Relaxed point defects in Y2Ge2O7 (Fd-3m)

Each is one defect in a periodic cell, named by the atoms that it adds and removes. Nearby atoms may have rearranged, and its site needn't be the most stable one. Unless it was free, the lattice is the bulk crystal's, which may come from another functional.

Nb in place of one Ge atom (Ge15NbO56Y16, charge +1), loosely relaxed in r2SCAN:
88
Lattice="0 9.9153 0 -9.9153 0 0 0 0 9.9153" pbc="T T T"
Y 0.001 0.001 0
Ge -2.476 2.476 -0.001
Y -4.957 4.959 0
Y -2.475 7.441 0.004
O -1.24 3.721 0.76
O -6.195 8.676 0.76
O -8.676 1.239 1.239
O -5.731 1.227 1.227
O -1.716 1.24 1.239
O -3.724 3.229 1.224
O -8.688 4.184 1.227
O -6.687 6.191 1.223
O -3.718 6.198 1.245
O -0.761 6.194 1.239
O -8.676 8.199 1.239
O -3.721 9.155 1.239
O -6.199 3.717 1.716
O -1.24 8.676 1.715
Ge -4.961 2.441 2.44
Ge -7.475 4.955 2.44
Y -2.434 4.958 2.431
Y -4.959 7.482 2.431
Ge -2.476 0 2.475
Y -0.003 2.473 2.473
Ge 0 7.439 2.475
Y -7.442 9.912 2.473
O -3.724 1.224 3.227
O -8.692 6.191 3.228
O -1.239 0.761 3.72
O -6.199 1.717 3.716
O -8.199 3.716 3.715
O -4.177 3.668 3.668
O -1.246 3.718 3.718
O -6.247 5.738 3.667
O -1.224 6.687 3.723
O -9.154 8.676 3.72
O -6.197 8.67 3.718
O -3.229 8.691 3.723
O -8.688 1.228 4.183
O -3.668 6.247 4.178
Y -4.957 0.001 4.957
Ge 0 0 4.957
Ge -7.475 2.441 4.954
Y -2.435 2.432 4.958
Nb -4.958 4.958 4.957
Y 0 4.959 4.957
Y -7.483 7.483 4.957
Ge -2.44 7.476 4.959
O -6.248 3.669 5.738
O -1.228 8.688 5.731
O -6.687 1.224 6.191
O -3.718 1.245 6.196
O -0.761 1.24 6.194
O -8.692 3.228 6.191
O -3.668 4.176 6.246
O -8.67 6.198 6.195
O -5.739 6.248 6.246
O -1.718 6.199 6.198
O -3.716 8.198 6.198
O -8.676 9.155 6.194
O -1.224 3.725 6.686
O -6.191 8.692 6.686
Ge -7.439 0 7.439
Y -2.475 0.005 7.439
Ge 0 2.476 7.439
Y -9.911 7.44 7.44
Y -4.956 2.432 7.481
Y -7.484 4.958 7.48
Ge -2.44 4.96 7.474
Ge -4.955 7.476 7.474
O -8.676 1.239 8.198
O -3.717 6.198 8.196
O -6.195 0.761 8.675
O -1.24 1.716 8.675
O -9.154 3.721 8.675
O -6.197 3.718 8.669
O -3.229 3.724 8.691
O -1.228 5.732 8.687
O -6.191 6.687 8.69
O -8.2 8.676 8.675
O -4.183 8.688 8.687
O -1.24 8.676 8.675
O -3.721 1.24 9.154
O -8.676 6.195 9.154
Ge -4.958 0 9.914
Y -7.442 2.474 9.912
Ge 0 4.958 9.914
Ge -7.439 7.439 9.914

Nb in place of one Ge atom (Ge15NbO56Y16, charge -1, atomic moments summing to 1.8 μB), loosely relaxed in r2SCAN:
88
Lattice="0 9.9153 0 -9.9153 0 0 0 0 9.9153" pbc="T T T"
Ge -4.957 0.001 -0.001
Y 0 0 0
Y -7.431 2.486 0.011
Ge -2.474 2.474 0
Y -4.957 4.958 0
Ge 0 4.958 -0.001
O -1.224 3.709 0.765
O -6.207 8.691 0.763
O -8.674 1.24 1.236
O -5.72 1.244 1.238
O -1.71 1.237 1.239
O -3.725 3.224 1.197
O -8.672 4.196 1.239
O -6.692 6.189 1.194
O -3.721 6.196 1.226
O -0.772 6.202 1.221
O -8.679 8.206 1.238
O -3.713 9.144 1.221
O -1.243 8.673 1.705
O -6.175 3.741 1.751
Y -7.431 0.01 2.479
Y -9.903 2.483 2.478
Ge -4.925 2.461 2.468
Y -2.48 4.949 2.474
Ge -7.455 4.991 2.468
Y -4.97 7.437 2.475
Ge -0.008 7.437 2.472
Ge -2.479 9.908 2.472
O -3.732 1.177 3.216
O -8.74 6.184 3.217
O -6.326 5.888 3.649
O -1.225 0.758 3.708
O -6.185 1.734 3.727
O -4.031 3.59 3.654
O -8.181 3.732 3.727
O -1.22 3.716 3.716
O -1.209 6.69 3.723
O -9.159 8.691 3.707
O -6.198 8.698 3.716
O -3.226 8.708 3.723
O -3.642 6.279 4.068
O -8.676 1.24 4.19
Ge -2.463 7.453 4.935
Y -4.958 -0.001 4.956
Ge 0 0 4.957
Ge -7.453 2.462 4.979
Y -2.459 2.457 4.959
Nb -4.958 4.958 4.957
Y -0.001 4.957 4.957
Y -7.456 7.459 4.954
O -1.239 8.676 5.722
O -6.274 3.637 5.845
O -6.689 1.207 6.19
O -3.718 1.217 6.197
O -0.758 1.225 6.206
O -8.707 3.227 6.191
O -8.696 6.199 6.197
O -1.734 6.184 6.187
O -3.731 8.182 6.187
O -8.691 9.156 6.206
O -3.59 4.027 6.264
O -5.886 6.326 6.26
O -1.176 3.732 6.698
O -6.184 8.738 6.698
Ge -7.438 0.008 7.441
Ge -9.907 2.478 7.441
Y -4.946 2.479 7.438
Ge -2.461 4.925 7.445
Y -7.436 4.967 7.439
Y -0.013 7.432 7.436
Ge -4.99 7.454 7.445
Y -2.484 9.905 7.434
O -8.673 1.242 8.21
O -3.741 6.174 8.163
O -6.203 0.771 8.692
O -1.236 1.71 8.676
O -9.144 3.713 8.692
O -6.195 3.72 8.688
O -3.223 3.726 8.72
O -1.244 5.719 8.675
O -6.191 6.692 8.716
O -8.206 8.679 8.675
O -4.197 8.672 8.675
O -1.242 8.675 8.679
O -3.708 1.224 9.149
O -8.692 6.207 9.147
Ge -7.443 7.441 9.914
Y -2.486 7.43 9.904

Nb in place of one Ge atom (Ge15NbO56Y16, atomic moments summing to 0.9 μB), loosely relaxed in r2SCAN:
88
Lattice="0 9.9153 0 -9.9153 0 0 0 0 9.9153" pbc="T T T"
Y -9.913 0.002 0.002
Y -7.437 2.479 0.008
Y -4.955 4.96 0.002
O -1.23 3.715 0.763
O -6.201 8.686 0.762
O -8.675 1.24 1.239
O -5.722 1.238 1.237
O -1.712 1.24 1.239
O -3.723 3.226 1.209
O -8.678 4.193 1.237
O -6.69 6.193 1.209
O -3.718 6.198 1.23
O -0.763 6.201 1.229
O -8.676 8.204 1.239
O -3.715 9.153 1.229
O -6.185 3.731 1.735
O -1.24 8.676 1.709
Y -2.453 4.959 2.448
Y -4.957 7.463 2.449
Y -7.436 0.008 2.479
Ge -2.474 0 2.474
Y -9.906 2.479 2.478
Ge -4.94 2.459 2.458
Ge -7.457 4.975 2.458
Ge -0.001 7.441 2.474
O -3.723 1.21 3.225
O -8.706 6.193 3.225
O -1.23 0.764 3.713
O -6.185 1.735 3.73
O -8.181 3.73 3.73
O -4.087 3.652 3.651
O -1.231 3.718 3.718
O -6.264 5.828 3.651
O -1.21 6.688 3.721
O -9.152 8.686 3.713
O -6.198 8.686 3.718
O -3.227 8.706 3.721
O -3.652 6.264 4.087
O -8.678 1.238 4.192
Ge -2.458 7.457 4.939
Y -4.956 0.002 4.959
Ge -0.001 0 4.956
Y -2.453 2.448 4.959
Ge -7.457 2.459 4.975
Y -9.914 4.96 4.959
Nb -4.958 4.957 4.957
Y -7.466 7.464 4.958
O -1.238 8.678 5.723
O -6.264 3.651 5.828
O -6.69 1.209 6.192
O -3.718 1.23 6.196
O -0.762 1.23 6.2
O -8.706 3.226 6.192
O -8.685 6.198 6.196
O -1.737 6.185 6.184
O -3.731 8.179 6.184
O -8.686 9.153 6.2
O -3.652 4.089 6.262
O -5.827 6.264 6.262
O -1.21 3.723 6.688
O -6.193 8.706 6.688
Ge -7.441 0 7.44
Ge -0.001 2.475 7.44
Y -0.005 7.432 7.431
Y -2.484 9.911 7.43
Y -4.955 2.448 7.461
Ge -2.458 4.94 7.456
Y -7.467 4.96 7.462
Ge -4.976 7.457 7.456
O -8.676 1.24 8.203
O -3.731 6.185 8.178
O -6.201 0.764 8.685
O -1.24 1.71 8.674
O -9.152 3.715 8.685
O -6.197 3.718 8.684
O -3.228 3.723 8.705
O -1.238 5.724 8.676
O -6.193 6.688 8.705
O -8.206 8.675 8.674
O -4.192 8.678 8.676
O -1.241 8.676 8.675
O -3.715 1.23 9.152
O -8.686 6.201 9.152
Ge -4.958 0 9.914
Ge -2.475 2.475 9.914
Ge 0 4.958 9.914
Ge -7.441 7.441 9.914
Y -2.483 7.432 9.91
